Relaxed surfaces of BMn3Ir17Co12 (P3m1)

Miller indices refer to the conventional cell with roughly a = 5.4 Å, c = 17.3 Å. A slab's termination, or an adsorbate's site, needn't be the most stable one. Unless it was free, the lattice is the bulk crystal's, which may come from another functional.

A (0001) slab (2 B, 24 Co, 34 Ir and 6 Mn atoms), relaxed in r2SCAN with the first 49 atoms held:
66
Lattice="5.3722 0 0 -2.6861 4.6525 0 0 0 47.864" pbc="T T F"
Ir 0 1.553 12.568
Ir 2.686 1.551 12.616
Ir -1.342 3.876 12.568
Ir 1.342 3.876 12.568
Ir 1.339 0.773 14.849
Ir 4.033 0.773 14.849
Mn 0 3.102 14.783
Ir 2.686 3.106 14.849
Co 0 0 16.902
Co 2.686 0.008 16.928
Co 1.35 2.322 16.928
Co 4.022 2.322 16.928
Ir 1.348 0.779 19.011
Ir 4.024 0.779 19.011
Ir 0 3.102 18.968
Ir 2.686 3.095 19.011
Co 0 0 21.081
Co -1.277 2.364 21.084
Co 1.277 2.364 21.084
Co 0 4.576 21.084
Ir 1.386 0.8 23.098
Ir 3.986 0.8 23.098
Ir 2.686 3.052 23.098
Mn 0 3.102 23.434
B 0 0 24.43
Mn 2.686 1.551 25.436
Ir 0 1.595 25.773
Ir -1.304 3.855 25.773
Ir 1.304 3.855 25.773
Co 0 0 27.79
Co 2.686 0.058 27.792
Co 1.393 2.297 27.792
Co 3.979 2.297 27.792
Ir 0 1.553 29.838
Ir -1.342 3.876 29.838
Ir 1.342 3.876 29.838
Ir 2.686 1.551 29.886
Ir 1.339 0.773 32.119
Ir 4.033 0.773 32.119
Mn 0 3.102 32.054
Ir 2.686 3.106 32.119
Co 0 0 34.172
Co 2.686 0.008 34.198
Co 1.35 2.322 34.198
Co 4.022 2.322 34.198
Ir 0 3.102 36.238
Ir 1.348 0.779 36.281
Ir 4.024 0.779 36.281
Ir 2.686 3.095 36.281
B 0 0 7.335
Mn 2.686 1.551 8.116
Ir 0 1.617 8.501
Ir -1.286 3.844 8.501
Ir 1.286 3.844 8.501
Co 0 0 10.497
Co 2.686 0.091 10.525
Co 1.422 2.281 10.525
Co 3.95 2.281 10.525
Co 0 0 38.343
Co -1.296 2.353 38.368
Co 1.296 2.353 38.368
Co 0 4.598 38.368
Ir 1.344 0.776 40.344
Ir 4.028 0.776 40.344
Ir 2.686 3.101 40.344
Mn 0 3.102 40.659

A (0001) slab (2 B, 24 Co, 34 Ir and 6 Mn atoms, net moment 0.3 μB), relaxed in r2SCAN with the first 49 atoms held:
66
Lattice="5.3722 0 0 -2.6861 4.6525 0 0 0 47.8547" pbc="T T F"
Ir 0 1.553 11.562
Ir 2.686 1.551 11.611
Ir -1.342 3.876 11.562
Ir 1.342 3.876 11.562
Ir 1.339 0.773 13.844
Ir 4.033 0.773 13.844
Mn 0 3.102 13.778
Ir 2.686 3.106 13.844
Co 0 0 15.897
Co 2.686 0.008 15.922
Co 1.35 2.322 15.922
Co 4.022 2.322 15.922
Ir 1.348 0.779 18.006
Ir 4.024 0.779 18.006
Ir 0 3.102 17.963
Ir 2.686 3.095 18.006
Co 0 0 20.075
Co -1.277 2.364 20.079
Co 1.277 2.364 20.079
Co 0 4.576 20.079
Ir 1.386 0.8 22.092
Ir 3.986 0.8 22.092
Ir 2.686 3.052 22.092
Mn 0 3.102 22.428
B 0 0 23.425
Mn 2.686 1.551 24.43
Ir 0 1.595 24.767
Ir -1.304 3.855 24.767
Ir 1.304 3.855 24.767
Co 0 0 26.785
Co 2.686 0.058 26.787
Co 1.393 2.297 26.787
Co 3.979 2.297 26.787
Ir 0 1.553 28.833
Ir -1.342 3.876 28.833
Ir 1.342 3.876 28.833
Ir 2.686 1.551 28.881
Mn 0 3.102 31.048
Ir 1.339 0.773 31.114
Ir 4.033 0.773 31.114
Ir 2.686 3.106 31.114
Co 0 0 33.167
Co 2.686 0.008 33.192
Co 1.35 2.322 33.192
Co 4.022 2.322 33.192
Ir 0 3.102 35.233
Ir 1.348 0.779 35.276
Ir 4.024 0.779 35.276
Ir 2.686 3.095 35.276
Mn 2.686 1.551 7.231
Ir 0 1.552 7.523
Ir -1.342 3.877 7.523
Ir 1.342 3.877 7.523
Co 0 0 9.515
Co 2.686 0.047 9.508
Co 1.384 2.303 9.508
Co 3.988 2.303 9.508
Co -1.25 2.38 37.346
Co 1.25 2.38 37.346
Co 0 4.545 37.346
Co 0 0 37.37
Ir 1.399 0.808 39.366
Ir 3.973 0.808 39.366
Ir 2.686 3.037 39.366
Mn 0 3.102 39.734
B 0 0 40.529
